Relaxed crystal structures

Mg2Al2SiO5(OH)4 (P21), relaxed in r2SCAN+rVV10:
{"group": "P2_1", "cell": {"a": 5.266, "b": 13.959, "c": 5.268, "beta": 119.93}, "sites": [["Mg", "2a", 0.1512, 0, 0.4934], ["Mg", "2a", 0.1791, 0.5, 0.1773], ["Al", "2a", 0.1586, 0.8031, 0.8243], ["Al", "2a", 0.478, 0.9986, 0.1501], ["H", "2a", 0.1893, 0.139, 0.1802], ["H", "2a", 0.2104, 0.3574, 0.8458], ["H", "2a", 0.2214, 0.638, 0.5417], ["H", "2a", 0.4982, 0.6388, 0.1534], ["Si", "2a", 0.4886, 0.8017, 0.4818], ["O", "2a", 0.1739, 0.9279, 0.8463], ["O", "2a", 0.1758, 0.0692, 0.1613], ["O", "2a", 0.192, 0.2645, 0.2683], ["O", "2a", 0.2048, 0.4265, 0.8436], ["O", "2a", 0.2123, 0.568, 0.5385], ["O", "2a", 0.2454, 0.7646, 0.5617], ["O", "2a", 0.4166, 0.7585, 0.1671], ["O", "2a", 0.4839, 0.92, 0.4655], ["O", "2a", 0.4869, 0.0688, 0.8451]]}

Zn2(BO3)(OH) (P21), relaxed in r2SCAN+rVV10:
{"group": "P2_1", "cell": {"a": 5.604, "b": 4.904, "c": 6.51, "beta": 96.17}, "sites": [["Zn", "2a", 0.0695, 0, 0.1422], ["Zn", "2a", 0.4205, 0.5165, 0.6322], ["H", "2a", 0.0178, 0.6873, 0.5266], ["B", "2a", 0.339, 0.4997, 0.1988], ["O", "2a", 0.0733, 0.5194, 0.5984], ["O", "2a", 0.161, 0.6341, 0.0774], ["O", "2a", 0.3601, 0.2214, 0.1775], ["O", "2a", 0.4868, 0.6333, 0.3479]]}

Zn2(BO3)(OH) (P21), relaxed in r2SCAN:
{"group": "P2_1", "cell": {"a": 5.669, "b": 4.922, "c": 6.807, "beta": 98.32}, "sites": [["Zn", "2a", 0.0572, 0, 0.1454], ["Zn", "2a", 0.4273, 0.5171, 0.6278], ["H", "2a", 0.0209, 0.6782, 0.5344], ["B", "2a", 0.3267, 0.5021, 0.2078], ["O", "2a", 0.0822, 0.5173, 0.6089], ["O", "2a", 0.1552, 0.6375, 0.0817], ["O", "2a", 0.3456, 0.2243, 0.1922], ["O", "2a", 0.4719, 0.6375, 0.3549]]}

Mg5O4(OH)2 (R-3m), relaxed in r2SCAN+rVV10:
{"group": "R-3m", "cell": {"a": 3.005, "c": 43.027}, "sites": [["Mg", "3a", 0, 0, 0], ["Mg", "6c", 0, 0, 0.2773], ["Mg", "6c", 0, 0, 0.4456], ["O", "6c", 0, 0, 0.3614], ["O", "6c", 0, 0, 0.0841], ["O", "6c", 0, 0, 0.1963], ["H", "6c", 0, 0, 0.174]]}

KLi2(OH)3 (P21/m), relaxed in r2SCAN+rVV10:
{"group": "P2_1/m", "cell": {"a": 5.663, "b": 5.034, "c": 5.946, "beta": 102.48}, "sites": [["K", "2e", 0.1579, 0.25, 0.2734], ["Li", "4f", 0.3487, 0.0043, 0.8156], ["O", "2e", 0.0881, 0.25, 0.7967], ["O", "2e", 0.6182, 0.25, 0.9207], ["O", "2e", 0.6763, 0.25, 0.4203], ["H", "2e", 0.6135, 0.25, 0.5586], ["H", "2e", 0.7806, 0.25, 0.8906], ["H", "2e", 0.9687, 0.25, 0.6518]]}

KLi2(OH)3 (Cmcm), relaxed in r2SCAN+rVV10:
{"group": "Cmcm", "cell": {"a": 8.183, "b": 8.746, "c": 4.872}, "sites": [["K", "4c", 0, 0.633, 0.25], ["Li", "8e", 0.1533, 0, 0], ["O", "4c", 0, 0.1016, 0.25], ["O", "8g", 0.2852, 0.8884, 0.25], ["H", "4c", 0, 0.2115, 0.25], ["H", "8g", 0.2923, 0.7789, 0.25]]}

Rb4H4Te2O10·10H2O (P-1), relaxed in r2SCAN+rVV10:
{"group": "P-1", "cell": {"a": 7.019, "b": 8.192, "c": 9.294, "alpha": 102.07, "beta": 98.29, "gamma": 94.99}, "sites": [["Rb", "2i", 0.0547, 0.0422, 0.2049], ["Rb", "2i", 0.4433, 0.6354, 0.7117], ["H", "2i", 0.0032, 0.5557, 0.1798], ["H", "2i", 0.0844, 0.8538, 0.5009], ["H", "2i", 0.0946, 0.4531, 0.3715], ["H", "2i", 0.1099, 0.3576, 0.6983], ["H", "2i", 0.1761, 0.3346, 0.475], ["H", "2i", 0.2064, 0.3684, 0.033], ["H", "2i", 0.2098, 0.6618, 0.0185], ["H", "2i", 0.2812, 0.2089, 0.9431], ["H", "2i", 0.3079, 0.6434, 0.1751], ["H", "2i", 0.3317, 0.9365, 0.9125], ["H", "2i", 0.3605, 0.7307, 0.4113], ["H", "2i", 0.4085, 0.8866, 0.0624], ["Te", "2i", 0.3679, 0.0726, 0.6108], ["O", "2i", 0.0823, 0.4686, 0.751], ["O", "2i", 0.1464, 0.1782, 0.5819], ["O", "2i", 0.2065, 0.5895, 0.0894], ["O", "2i", 0.2129, 0.4141, 0.4154], ["O", "2i", 0.217, 0.8472, 0.5525], ["O", "2i", 0.2133, 0.2485, 0.027], ["O", "2i", 0.2954, 0.866, 0.9809], ["O", "2i", 0.3837, 0.0776, 0.8125], ["O", "2i", 0.4029, 0.052, 0.3988], ["O", "2i", 0.4577, 0.7132, 0.3454]]}

K2ZnCr4O14·2H2O (P-1), relaxed in r2SCAN+rVV10:
{"group": "P-1", "cell": {"a": 6.613, "b": 7.667, "c": 7.76, "alpha": 88.37, "beta": 80.59, "gamma": 64.64}, "sites": [["K", "2i", 0.2965, 0.2567, 0.3235], ["Zn", "1a", 0, 0, 0], ["Cr", "2i", 0.2534, 0.7972, 0.3414], ["Cr", "2i", 0.2778, 0.4973, 0.8382], ["O", "2i", 0.02, 0.7928, 0.4307], ["O", "2i", 0.152, 0.4767, 0.6869], ["O", "2i", 0.1642, 0.7145, 0.9242], ["O", "2i", 0.2086, 0.951, 0.1861], ["O", "2i", 0.25, 0.0446, 0.8301], ["O", "2i", 0.2801, 0.3413, 0.9829], ["O", "2i", 0.3726, 0.8537, 0.479], ["O", "2i", 0.4367, 0.561, 0.254], ["H", "2i", 0.1907, 0.0949, 0.7228], ["H", "2i", 0.2658, 0.1512, 0.8858]]}
